Relaxed point defects in TiTa3C4 (Pm-3m)

Each is one defect in a periodic cell, named by the atoms that it adds and removes. Nearby atoms may have rearranged, and its site needn't be the most stable one. Unless it was free, the lattice is the bulk crystal's, which may come from another functional.

Cd in place of one Ti atom (C36CdTa27Ti8), relaxed in r2SCAN:
72
Lattice="0 -4.4331 -8.8663 -8.8663 0 4.4331 -4.4331 8.8663 0" pbc="T T T"
C -2.214 -2.219 -6.653
C -6.646 2.219 -6.652
Ta -4.428 -2.216 -6.647
C -4.435 -0.005 -6.646
Ta -2.219 -0.005 -6.649
Ta -4.423 2.205 -6.641
Ta -6.653 4.434 -6.642
C -4.431 4.432 -6.528
Ta -6.638 -2.208 -4.443
C -4.428 -2.213 -4.431
Ta -2.217 -2.214 -4.438
C 0 -2.217 -4.433
C -8.865 -2.095 -4.436
Ti -8.862 0.05 -4.423
C -6.647 0.005 -4.435
Ti -4.438 0.005 -4.428
C -2.22 0.002 -4.438
Ta -11.075 2.213 -4.434
C -8.859 2.23 -4.434
Ta -6.643 2.215 -4.441
C -4.431 2.213 -4.428
Ta -2.217 2.217 -4.433
C -10.961 4.436 -4.432
Ti -8.816 4.423 -4.428
C -6.636 4.434 -4.426
Ti -4.443 4.428 -4.383
Ta -8.868 -2.209 -2.213
C -6.652 -2.219 -2.22
Ta -4.433 -2.217 -2.217
C -8.867 0.007 -2.23
Ta -6.648 -0.007 -2.223
C -4.439 -0.002 -2.22
Ta -2.225 -0.01 -2.228
C -11.086 2.22 -2.219
Ta -8.874 2.223 -2.215
C -6.65 2.217 -2.217
Ta -4.426 2.21 -2.218
C -2.214 2.213 -2.214
Ta -11.074 4.443 -2.205
C -8.861 4.435 -2.213
Ta -6.651 4.441 -2.21
C -4.432 4.426 -2.203
Ta -4.432 6.642 -2.22
C -6.647 6.652 -2.213
Ti -8.857 0.005 -0.05
C -6.663 -0.001 -0.007
Ti -4.483 0.01 -0.005
C -2.338 -0.002 -0.001
Cd 0 0 0
C -8.868 2.22 -0.005
Ta -6.656 2.218 0.007
C -4.44 2.203 0.001
Ta -2.224 2.22 0.001
C -11.079 4.431 0.005
Ti -8.861 4.428 -0.005
C -6.653 4.428 0.002
Ti -4.438 4.383 -0.01
C -2.217 4.433 0
C -4.435 6.528 0.002
Ta -11.082 6.647 0.005
C -8.871 6.646 -0.002
Ta -6.661 6.641 0.01
C -8.869 0.001 2.095
Ta -6.647 -0.001 2.209
C -4.433 0 2.217
Ta -8.876 2.228 2.208
C -6.653 2.214 2.219
Ta -11.08 4.438 2.216
C -8.864 4.438 2.213
Ta -6.65 4.433 2.217
Ta -8.871 6.649 2.214
C -11.086 6.653 2.219
